Relaxed structures from a DFT study of Ru(CH3C(O)CC(CH3)O) adsorbed on Al-terminated RuAl(100)

They can include metastable forms and reference structures, such as a clean host or a free molecule. Learned potentials proposed many of the starting structures, and made any amorphous part.

A slab (Al48C5H6O2Ru37), relaxed in rev-vdW-DF2 with the first 48 atoms held:
98
Lattice="10.7907 0 0 -4.1503 9.9606 0 0 0 27.5" pbc="T T F"
Al 0 0 6
Al 4.15 0.83 6
Al 8.3 1.66 6
Al 1.66 2.49 6
Al 5.81 3.32 6
Al -0.83 4.15 6
Al 3.32 4.98 6
Al 7.471 5.81 6
Al 0.83 6.64 6
Al 4.98 7.471 6
Al -1.66 8.3 6
Al 2.49 9.131 6
Ru 2.075 0.415 7.496
Ru 6.225 1.245 7.496
Ru -0.415 2.075 7.496
Ru 3.735 2.905 7.496
Ru 7.886 3.735 7.496
Ru 1.245 4.565 7.496
Ru 5.395 5.395 7.496
Ru -1.245 6.225 7.496
Ru 2.905 7.056 7.496
Ru 7.055 7.886 7.496
Ru 0.415 8.716 7.496
Ru 4.565 9.546 7.496
Al 0 0 8.993
Al 4.15 0.83 8.993
Al 8.3 1.66 8.993
Al 1.66 2.49 8.993
Al 5.81 3.32 8.993
Al -0.83 4.15 8.993
Al 3.32 4.98 8.993
Al 7.471 5.81 8.993
Al 0.83 6.64 8.993
Al 4.98 7.471 8.993
Al -1.66 8.3 8.993
Al 2.49 9.131 8.993
Ru 2.075 0.415 10.489
Ru 6.225 1.245 10.489
Ru -0.415 2.075 10.489
Ru 3.735 2.905 10.489
Ru 7.886 3.735 10.489
Ru 1.245 4.565 10.489
Ru 5.395 5.395 10.489
Ru -1.245 6.225 10.489
Ru 2.905 7.056 10.489
Ru 7.055 7.886 10.489
Ru 0.415 8.716 10.489
Ru 4.565 9.546 10.489
Al 4.153 0.797 11.97
Al 8.296 1.657 11.957
Al 1.639 2.474 11.954
Al 5.815 3.336 11.963
Al -0.832 4.16 11.958
Al 3.315 4.994 11.981
Al 7.465 5.819 11.976
Al 0.829 6.663 11.999
Al 4.984 7.48 11.984
Al -1.646 8.301 11.987
Al 2.49 9.104 11.99
Al -4.125 9.948 11.98
Ru 3.732 2.869 13.424
Ru 6.206 1.265 13.498
Ru -0.424 2.064 13.505
Ru 7.879 3.753 13.48
Ru 1.22 4.561 13.499
Ru 5.39 5.414 13.473
Ru 7.079 7.849 13.541
Ru 4.577 9.555 13.514
Ru 2.13 0.42 13.582
Ru -1.289 6.216 13.568
Ru 2.963 7.013 13.627
Ru 0.421 8.754 13.591
Al 8.266 1.689 14.76
Al 1.652 2.489 14.764
Al 5.786 3.373 14.839
Al -0.851 4.127 14.782
Al 0.802 6.638 14.778
Al -1.655 8.294 14.833
Al 2.512 9.167 14.787
Al -4.124 9.95 14.775
Al 3.203 4.8 14.891
Al 5.057 7.552 14.917
Al 4.213 0.947 15.033
Al 7.431 5.735 15.05
Ru 4.963 5.477 16.266
O 4.534 1.464 16.773
C 5.793 3.52 16.88
O 7.427 5.344 16.873
C 5.362 2.29 17.392
C 6.446 4.638 17.513
H 6.505 0.762 18.344
C 5.966 1.683 18.63
C 6.314 4.998 18.967
H 6.661 2.355 19.144
H 6.218 6.092 19.067
H 5.166 1.376 19.322
H 5.446 4.511 19.429
H 7.223 4.707 19.522

A slab (Al48C5H6O2Ru37), relaxed in rev-vdW-DF2 with the first 48 atoms held:
98
Lattice="10.7907 0 0 -4.1503 9.9606 0 0 0 27.5" pbc="T T F"
Al 0 0 6
Al 4.15 0.83 6
Al 8.3 1.66 6
Al 1.66 2.49 6
Al 5.81 3.32 6
Al -0.83 4.15 6
Al 3.32 4.98 6
Al 7.471 5.81 6
Al 0.83 6.64 6
Al 4.98 7.471 6
Al -1.66 8.3 6
Al 2.49 9.131 6
Ru 2.075 0.415 7.496
Ru 6.225 1.245 7.496
Ru -0.415 2.075 7.496
Ru 3.735 2.905 7.496
Ru 7.886 3.735 7.496
Ru 1.245 4.565 7.496
Ru 5.395 5.395 7.496
Ru -1.245 6.225 7.496
Ru 2.905 7.056 7.496
Ru 7.055 7.886 7.496
Ru 0.415 8.716 7.496
Ru 4.565 9.546 7.496
Al 0 0 8.993
Al 4.15 0.83 8.993
Al 8.3 1.66 8.993
Al 1.66 2.49 8.993
Al 5.81 3.32 8.993
Al -0.83 4.15 8.993
Al 3.32 4.98 8.993
Al 7.471 5.81 8.993
Al 0.83 6.64 8.993
Al 4.98 7.471 8.993
Al -1.66 8.3 8.993
Al 2.49 9.131 8.993
Ru 2.075 0.415 10.489
Ru 6.225 1.245 10.489
Ru -0.415 2.075 10.489
Ru 3.735 2.905 10.489
Ru 7.886 3.735 10.489
Ru 1.245 4.565 10.489
Ru 5.395 5.395 10.489
Ru -1.245 6.225 10.489
Ru 2.905 7.056 10.489
Ru 7.055 7.886 10.489
Ru 0.415 8.716 10.489
Ru 4.565 9.546 10.489
Al 4.152 0.82 11.958
Al 8.296 1.644 11.964
Al 1.681 2.507 11.954
Al 5.815 3.323 11.957
Al -0.833 4.183 11.97
Al 3.295 4.993 11.98
Al 7.471 5.836 11.99
Al 0.816 6.64 11.987
Al 4.976 7.461 11.984
Al -1.659 8.277 11.999
Al 2.496 9.122 11.976
Al -4.145 9.947 11.981
Ru -0.412 2.111 13.424
Ru 2.1 0.419 13.499
Ru 6.232 1.227 13.48
Ru 3.744 2.916 13.505
Ru 7.906 3.715 13.498
Ru 5.384 5.386 13.514
Ru 2.882 7.092 13.541
Ru 4.571 9.527 13.475
Ru 1.19 4.561 13.581
Ru -1.251 6.187 13.591
Ru 6.998 7.928 13.626
Ru 0.459 8.725 13.568
Al 4.171 0.853 14.782
Al 8.324 1.609 14.841
Al 1.668 2.491 14.764
Al 5.845 3.291 14.76
Al 3.294 4.99 14.775
Al 7.449 5.774 14.787
Al 0.825 6.646 14.833
Al -1.632 8.303 14.778
Al 0.117 0.18 14.891
Al 4.905 7.387 14.918
Al -0.893 4.032 15.033
Al 2.53 9.207 15.05
Ru 4.998 9.46 16.265
O -1.208 3.517 16.775
C 8.32 1.464 16.88
O 2.537 9.599 16.872
C 8.764 2.686 17.4
C 7.671 0.342 17.512
H 7.67 4.218 18.404
C 8.192 3.279 18.66
C 3.655 9.937 18.965
H 3.738 8.841 19.06
H 7.492 2.611 19.172
H 9.01 3.553 19.346
H 8.683 0.45 19.424
H 6.905 0.277 19.528

A slab (Al48C5H6O2Ru37), relaxed in rev-vdW-DF2 with the first 48 atoms held:
98
Lattice="10.7907 0 0 -4.1503 9.9606 0 0 0 27.5" pbc="T T F"
Al 0 0 6
Al 4.15 0.83 6
Al 8.3 1.66 6
Al 1.66 2.49 6
Al 5.81 3.32 6
Al -0.83 4.15 6
Al 3.32 4.98 6
Al 7.471 5.81 6
Al 0.83 6.64 6
Al 4.98 7.471 6
Al -1.66 8.3 6
Al 2.49 9.131 6
Ru 2.075 0.415 7.496
Ru 6.225 1.245 7.496
Ru -0.415 2.075 7.496
Ru 3.735 2.905 7.496
Ru 7.886 3.735 7.496
Ru 1.245 4.565 7.496
Ru 5.395 5.395 7.496
Ru -1.245 6.225 7.496
Ru 2.905 7.056 7.496
Ru 7.055 7.886 7.496
Ru 0.415 8.716 7.496
Ru 4.565 9.546 7.496
Al 0 0 8.993
Al 4.15 0.83 8.993
Al 8.3 1.66 8.993
Al 1.66 2.49 8.993
Al 5.81 3.32 8.993
Al -0.83 4.15 8.993
Al 3.32 4.98 8.993
Al 7.471 5.81 8.993
Al 0.83 6.64 8.993
Al 4.98 7.471 8.993
Al -1.66 8.3 8.993
Al 2.49 9.131 8.993
Ru 2.075 0.415 10.489
Ru 6.225 1.245 10.489
Ru -0.415 2.075 10.489
Ru 3.735 2.905 10.489
Ru 7.886 3.735 10.489
Ru 1.245 4.565 10.489
Ru 5.395 5.395 10.489
Ru -1.245 6.225 10.489
Ru 2.905 7.056 10.489
Ru 7.055 7.886 10.489
Ru 0.415 8.716 10.489
Ru 4.565 9.546 10.489
Al 7.47 5.757 11.934
Al -1.607 8.337 11.948
Al -0.013 0.067 11.981
Al 4.149 0.833 11.994
Al 8.31 1.643 11.976
Al 1.663 2.49 12
Al 5.795 3.31 11.987
Al -0.814 4.123 11.989
Al 3.298 4.987 11.988
Al 0.865 6.64 11.995
Al 4.912 7.468 11.976
Al 2.485 9.135 11.993
Ru 7.067 7.875 13.304
Ru -1.256 6.245 13.379
Ru 7.884 3.702 13.466
Ru 1.22 4.573 13.548
Ru 5.394 5.421 13.493
Ru 0.428 8.697 13.536
Ru 4.586 9.532 13.521
Ru 2.036 0.386 13.583
Ru 6.225 1.283 13.596
Ru -0.408 2.078 13.625
Ru 3.76 2.921 13.57
Ru 2.896 7.065 13.628
Al 4.136 0.823 14.798
Al 8.314 1.648 14.819
Al 1.679 2.498 14.822
Al 3.33 4.992 14.805
Al 7.462 5.761 14.75
Al -1.662 8.301 14.829
Al 2.515 9.154 14.818
Al -0.921 4.261 14.898
Al 5.092 7.493 14.899
Al 6.617 9.817 14.925
Al 5.861 3.403 15.014
Al 0.711 6.611 14.977
Ru -1.691 6.465 16.325
O 6.297 8.263 16.251
O 6.14 3.865 16.763
C 7.144 6.058 16.92
C 7.215 7.476 17.067
C 6.188 5.113 17.237
H 4.076 5.347 17.551
C 5.022 5.469 18.118
H -2.798 9.198 18.117
C -3.24 8.211 18.334
H 5.073 6.496 18.5
H -2.531 7.636 18.946
H 6.638 8.384 18.938
H 4.968 4.763 18.962

A slab (Al48C5H6O2Ru37), relaxed in rev-vdW-DF2 with the first 48 atoms held:
98
Lattice="10.7907 0 0 -4.1503 9.9606 0 0 0 27.5" pbc="T T F"
Al 0 0 6
Al 4.15 0.83 6
Al 8.3 1.66 6
Al 1.66 2.49 6
Al 5.81 3.32 6
Al -0.83 4.15 6
Al 3.32 4.98 6
Al 7.471 5.81 6
Al 0.83 6.64 6
Al 4.98 7.471 6
Al -1.66 8.3 6
Al 2.49 9.131 6
Ru 2.075 0.415 7.496
Ru 6.225 1.245 7.496
Ru -0.415 2.075 7.496
Ru 3.735 2.905 7.496
Ru 7.886 3.735 7.496
Ru 1.245 4.565 7.496
Ru 5.395 5.395 7.496
Ru -1.245 6.225 7.496
Ru 2.905 7.056 7.496
Ru 7.055 7.886 7.496
Ru 0.415 8.716 7.496
Ru 4.565 9.546 7.496
Al 0 0 8.993
Al 4.15 0.83 8.993
Al 8.3 1.66 8.993
Al 1.66 2.49 8.993
Al 5.81 3.32 8.993
Al -0.83 4.15 8.993
Al 3.32 4.98 8.993
Al 7.471 5.81 8.993
Al 0.83 6.64 8.993
Al 4.98 7.471 8.993
Al -1.66 8.3 8.993
Al 2.49 9.131 8.993
Ru 2.075 0.415 10.489
Ru 6.225 1.245 10.489
Ru -0.415 2.075 10.489
Ru 3.735 2.905 10.489
Ru 7.886 3.735 10.489
Ru 1.245 4.565 10.489
Ru 5.395 5.395 10.489
Ru -1.245 6.225 10.489
Ru 2.905 7.056 10.489
Ru 7.055 7.886 10.489
Ru 0.415 8.716 10.489
Ru 4.565 9.546 10.489
Al 0.017 0.007 11.984
Al 4.137 0.84 11.992
Al 8.293 1.692 11.971
Al 1.66 2.488 11.986
Al 5.818 3.281 11.974
Al -0.828 4.156 11.993
Al 3.305 4.957 11.963
Al 7.509 5.818 11.992
Al 0.794 6.634 11.995
Al 4.999 7.479 11.951
Al -1.649 8.29 11.992
Al 2.47 9.141 11.967
Ru 5.403 5.387 13.422
Ru 2.913 7.05 13.371
Ru 4.558 9.562 13.439
Ru 7.879 3.767 13.543
Ru 1.251 4.586 13.532
Ru 7.055 7.881 13.516
Ru 0.43 8.707 13.532
Ru 2.048 0.406 13.566
Ru 6.225 1.197 13.573
Ru -0.419 2.055 13.561
Ru 3.729 2.938 13.564
Ru -1.244 6.218 13.633
Al 4.13 0.83 14.802
Al 8.289 1.67 14.786
Al 1.653 2.502 14.806
Al 5.816 3.327 14.78
Al -0.827 4.134 14.825
Al 5.002 7.491 14.795
Al -1.671 8.296 14.812
Al 3.347 5.082 14.893
Al 2.567 9.011 14.913
Al 7.38 5.825 14.997
Al 0.949 6.668 14.976
Al 6.573 9.933 14.966
Ru 3.271 7.066 16.343
O 6.677 5.534 16.725
O 6.126 9.698 16.713
C 5.276 7.45 17.056
C 6.161 8.495 17.286
C 5.669 6.104 17.352
H -2.518 8.458 17.662
H 4.688 4.272 17.937
C -3.465 8.345 18.228
C 5.002 5.235 18.376
H 4.135 5.731 18.831
H 7.342 7.384 18.755
H -3.484 9.168 18.96
H 5.731 4.992 19.171

A slab (Al48C5H6O2Ru37), relaxed in rev-vdW-DF2 with the first 48 atoms held:
98
Lattice="10.7907 0 0 -4.1503 9.9606 0 0 0 27.5" pbc="T T F"
Al 0 0 6
Al 4.15 0.83 6
Al 8.3 1.66 6
Al 1.66 2.49 6
Al 5.81 3.32 6
Al -0.83 4.15 6
Al 3.32 4.98 6
Al 7.471 5.81 6
Al 0.83 6.64 6
Al 4.98 7.471 6
Al -1.66 8.3 6
Al 2.49 9.131 6
Ru 2.075 0.415 7.496
Ru 6.225 1.245 7.496
Ru -0.415 2.075 7.496
Ru 3.735 2.905 7.496
Ru 7.886 3.735 7.496
Ru 1.245 4.565 7.496
Ru 5.395 5.395 7.496
Ru -1.245 6.225 7.496
Ru 2.905 7.056 7.496
Ru 7.055 7.886 7.496
Ru 0.415 8.716 7.496
Ru 4.565 9.546 7.496
Al 0 0 8.993
Al 4.15 0.83 8.993
Al 8.3 1.66 8.993
Al 1.66 2.49 8.993
Al 5.81 3.32 8.993
Al -0.83 4.15 8.993
Al 3.32 4.98 8.993
Al 7.471 5.81 8.993
Al 0.83 6.64 8.993
Al 4.98 7.471 8.993
Al -1.66 8.3 8.993
Al 2.49 9.131 8.993
Ru 2.075 0.415 10.489
Ru 6.225 1.245 10.489
Ru -0.415 2.075 10.489
Ru 3.735 2.905 10.489
Ru 7.886 3.735 10.489
Ru 1.245 4.565 10.489
Ru 5.395 5.395 10.489
Ru -1.245 6.225 10.489
Ru 2.905 7.056 10.489
Ru 7.055 7.886 10.489
Ru 0.415 8.716 10.489
Ru 4.565 9.546 10.489
Al 4.196 0.826 12.004
Al 8.262 1.662 11.981
Al 1.676 2.503 11.958
Al 5.814 3.305 11.986
Al -0.847 4.185 11.981
Al 3.319 4.979 11.968
Al 7.486 5.813 11.986
Al 0.813 6.666 11.991
Al 4.981 7.472 11.968
Al -1.639 8.26 12.004
Al 2.46 9.136 11.991
Al 6.634 9.941 11.958
Ru 2.094 0.402 13.445
Ru -0.426 2.083 13.356
Ru 3.725 2.879 13.527
Ru 7.901 3.724 13.532
Ru 1.222 4.58 13.488
Ru 5.396 5.395 13.509
Ru 2.901 7.059 13.541
Ru 7.075 7.905 13.527
Ru 4.542 9.562 13.488
Ru 6.251 1.255 13.622
Ru -1.244 6.198 13.622
Ru 0.376 8.742 13.607
Al 10.767 0.039 14.795
Al 1.615 2.497 14.795
Al 5.806 3.331 14.805
Al 3.307 4.952 14.766
Al 7.459 5.81 14.805
Al 0.826 6.646 14.826
Al 5.001 7.494 14.766
Al 2.484 9.132 14.826
Al 4.122 0.852 15.011
Al 8.463 1.668 14.988
Al -0.775 3.998 14.989
Al -1.69 8.318 15.011
Ru -0.062 1.839 16.369
O 3.709 1.012 16.792
O -1.998 8.633 16.792
C 2.65 1.513 17.391
H 6.38 7.913 17.443
C -2.87 9.416 17.389
C 1.379 0.874 17.499
H 3.454 3.509 17.461
C 2.901 2.807 18.111
C 6.82 8.683 18.103
H 1.97 3.259 18.469
H 6.049 9.369 18.469
H 3.556 2.602 18.977
H 7.259 8.144 18.961
